Relaxed structures: P41212 TeO2(101) on R-3c Ga2O3(0001)

1 cell of TeO2(101) on 2 of Ga2O3(0001), with [010] along [1-210]; the film is strained by +4.4% and −3.8% in the plane and −0.7% along its normal. The learned potential PET-MAD placed the film on the substrate, for up to three pairs of terminations. DFT then relaxed up to 6 Å on each side of the interface, with the rest of the substrate held and the rest of the film rigid, and the same atoms of each slab alone.

The strained slab of P41212 TeO2(101) alone (40 O and 20 Te atoms), relaxed in r2SCAN+rVV10:
60
Lattice="4.9855 0 0 0 8.6351 0 0 0 32" pbc="T T F"
Te 1.778 1.405 6.721
O 1.063 3.236 6.708
O 2.458 8.023 6.849
O 0.626 5.961 7.195
Te 4.582 4.412 7.436
O 0.345 0.751 7.739
O 2.932 1.972 8.181
Te 1.902 7.051 8.37
O 3.027 5.555 8.492
O 4.975 3.849 9.206
O 3.667 7.987 9.318
Te 4.168 1.135 9.453
Te 1.649 4.011 10.565
O 2.475 1.394 10.693
O 1.165 5.808 10.825
O 0.425 8.362 11.376
Te 4.41 6.756 11.55
O 0.52 3.109 11.808
O 3.011 4.452 12.168
Te 1.933 0.815 12.418
O 2.909 7.836 12.586
O 3.656 1.741 13.19
O 4.967 6.183 13.285
Te 4.138 3.574 13.408
Te 1.646 6.429 14.578
O 2.474 3.808 14.697
O 1.162 8.263 14.788
O 0.41 2.172 15.407
Te 4.426 0.555 15.569
O 0.52 5.553 15.822
O 3.011 6.897 16.182
Te 1.933 3.26 16.431
O 2.909 1.646 16.6
O 3.656 4.185 17.204
O 4.967 8.627 17.299
Te 4.138 6.018 17.422
Te 1.646 0.239 18.592
O 2.474 6.252 18.711
O 1.162 2.072 18.802
O 0.41 4.617 19.421
Te 4.426 2.999 19.583
O 0.52 7.998 19.836
O 3.011 0.706 20.196
Te 1.933 5.704 20.445
O 2.915 4.078 20.62
O 3.678 6.637 21.157
O 4.973 2.411 21.31
Te 4.143 8.443 21.45
Te 1.692 2.675 22.541
O 1.184 4.463 22.691
O 2.482 8.582 22.795
O 0.534 6.901 23.514
Te 4.397 5.39 23.635
O 0.443 1.831 23.808
O 2.861 3.077 24.266
Te 2.079 8.03 24.581
O 3.1 6.47 24.822
O 4.97 4.43 25.161
O 3.57 0.564 25.299
Te 4.295 2.404 25.296
